Relaxed structures: Im-3m Cs(110) on P42/mnm V8N(100)

2 cells of Cs(110) on 2 of V8N(100), with [001] along [001]; the film is strained by −0.5% and −4.1% in the plane and +1.2% along its normal. The learned potential PET-MAD placed the film on the substrate, for up to three pairs of terminations. DFT then relaxed up to 6 Å on each side of the interface, with the rest of the substrate held and the rest of the film rigid, and the same atoms of each slab alone.

The interface (Cs6N6V48), relaxed in r2SCAN+rVV10:
60
Lattice="5.9077 0 0 0 8.6726 0 0 0 38.4" pbc="T T F"
V 2.948 7.174 7.584
V 5.902 7.174 7.584
V 1.475 5.369 7.997
V 4.429 5.369 7.997
V 2.952 3.298 8.069
V 5.906 3.298 8.069
V 1.474 1.157 8.224
V 4.428 1.157 8.224
N 2.95 8.618 8.82
N 5.903 8.618 8.82
V 1.473 7.683 9.906
V 4.427 7.683 9.906
V 0 5.475 10.004
V 2.954 5.475 10.004
V 1.476 3.352 10.092
V 4.43 3.352 10.092
V 2.952 1.304 10.294
V 5.906 1.304 10.294
V 1.477 5.709 11.951
V 4.431 5.709 11.951
V 0.002 7.684 12.173
V 2.955 7.684 12.173
V 1.477 1.101 12.29
V 4.431 1.101 12.29
V 0 3.359 12.307
V 2.954 3.359 12.307
N 1.477 4.336 13.285
N 4.431 4.336 13.285
V 0.001 5.316 14.265
V 2.954 5.316 14.265
V 1.478 7.573 14.297
V 4.432 7.571 14.293
V 0 0.983 14.407
V 2.956 0.983 14.407
V 1.478 2.974 14.63
V 4.431 2.978 14.635
V 0.004 7.347 16.275
V 2.953 7.347 16.275
V 1.478 5.308 16.488
V 4.432 5.303 16.488
V 2.958 3.217 16.581
V 5.906 3.217 16.581
V 1.478 0.991 16.664
V 4.432 1.002 16.668
N 0.005 0.011 17.711
N 2.951 0.011 17.711
V 1.479 7.525 18.447
V 4.432 7.519 18.402
V 1.478 3.341 18.588
V 0.001 5.347 18.58
V 2.955 5.347 18.58
V 4.432 3.365 18.674
V 2.973 1.425 18.966
V 5.892 1.425 18.966
Cs 4.44 7.785 21.927
Cs 1.487 3.88 22.064
Cs 4.398 2.914 26.537
Cs 1.444 7.251 26.537
Cs 1.446 2.913 30.939
Cs 4.4 7.249 30.939

The strained slab of Im-3m Cs(110) alone (Cs6), relaxed in r2SCAN+rVV10:
6
Lattice="5.9077 0 0 0 8.6726 0 0 0 22.4" pbc="T T F"
Cs 1.437 2.904 6.795
Cs 4.391 7.24 6.795
Cs 4.391 2.904 11.203
Cs 1.437 7.24 11.203
Cs 1.438 2.902 15.604
Cs 4.392 7.239 15.604

The interface (Cs6N6V48), relaxed in r2SCAN+rVV10:
60
Lattice="5.9077 0 0 0 8.6726 0 0 0 38.4" pbc="T T F"
V 2.947 1.236 7.056
V 5.9 1.236 7.056
V 1.48 3.187 7.147
V 4.434 3.187 7.147
V 2.95 7.429 8.498
V 5.904 7.429 8.498
V 1.478 5.439 8.872
V 4.431 5.439 8.872
V 1.474 1.098 9.05
V 4.428 1.098 9.05
V 0 3.263 9.052
V 2.954 3.263 9.052
N 2.951 8.632 9.959
N 5.905 8.632 9.959
V 0.002 5.497 10.929
V 2.955 5.497 10.929
V 1.473 7.683 10.929
V 4.427 7.683 10.929
V 1.477 3.375 11.101
V 4.431 3.375 11.101
V 2.952 1.338 11.327
V 5.906 1.338 11.327
V 1.477 5.698 12.925
V 4.431 5.698 12.925
V 0 7.677 13.186
V 2.954 7.677 13.186
V 1.477 1.101 13.292
V 4.431 1.101 13.292
V 0 3.359 13.309
V 2.954 3.359 13.309
N 1.477 4.335 14.282
N 4.431 4.336 14.28
V 0 5.346 15.209
V 2.954 5.346 15.209
V 1.477 7.604 15.251
V 4.431 7.607 15.252
V 0.001 1.023 15.394
V 2.954 1.022 15.394
V 1.477 3.005 15.665
V 4.431 3.005 15.66
V 0.002 7.369 17.238
V 2.952 7.369 17.238
V 1.477 5.341 17.384
V 4.431 5.337 17.388
V 4.431 0.892 17.62
V 1.477 0.918 17.652
V 2.959 3.204 17.656
V 5.903 3.203 17.656
N 2.96 0.085 18.754
N 5.902 0.086 18.754
V 0.011 5.389 19.278
V 2.944 5.39 19.279
V 1.477 7.514 19.299
V 4.431 7.484 19.314
Cs 4.422 1.864 21.19
Cs 1.467 6.209 22.799
Cs 1.48 3.24 26.936
Cs 4.434 7.577 26.936
Cs 4.435 3.239 31.338
Cs 1.482 7.575 31.338

The interface (Cs6N6V48), relaxed in r2SCAN+rVV10:
60
Lattice="5.9077 0 0 0 8.6726 0 0 0 38.4" pbc="T T F"
V 1.475 1.058 7.228
V 4.428 1.058 7.228
V 2.951 3.21 7.27
V 5.905 3.21 7.27
N 1.472 4.445 7.795
N 4.426 4.445 7.795
V 2.951 5.258 8.903
V 5.905 5.258 8.903
V 1.472 7.572 8.9
V 4.426 7.572 8.9
V 2.952 1.021 9.113
V 5.906 1.021 9.113
V 1.477 3.058 9.293
V 4.43 3.058 9.293
V 0 7.333 10.86
V 2.954 7.333 10.86
V 1.478 5.358 11.126
V 4.431 5.358 11.126
V 1.477 0.991 11.289
V 4.431 0.991 11.289
V 0 3.259 11.268
V 2.954 3.259 11.268
N 0 0 12.242
N 2.954 0 12.242
V 0 5.437 13.237
V 2.954 5.437 13.237
V 1.477 7.695 13.219
V 4.431 7.695 13.219
V 1.477 3.341 13.342
V 4.431 3.341 13.342
V 0 1.362 13.603
V 2.954 1.362 13.603
V 1.466 5.667 15.189
V 4.425 5.671 15.192
V 2.955 7.727 15.438
V 5.904 7.726 15.45
V 1.48 1.146 15.606
V 4.438 1.148 15.608
V 2.948 3.311 15.64
V 5.904 3.312 15.64
N 1.489 4.303 16.572
N 4.443 4.313 16.569
V 0.016 5.442 17.397
V 2.961 5.451 17.389
V 1.453 7.606 17.506
V 4.413 7.621 17.51
V 2.944 1.073 17.703
V 5.897 1.066 17.731
V 1.446 3.091 18.047
V 4.39 3.121 18.037
V 1.764 5.405 19.448
V 2.905 7.376 19.384
V 4.721 5.495 19.534
V 5.872 7.277 19.452
Cs 4.513 1.918 21.511
Cs 1.955 6.308 22.962
Cs 2.182 1.85 26.961
Cs 5.136 6.186 26.961
Cs 5.137 1.848 31.362
Cs 2.183 6.185 31.362
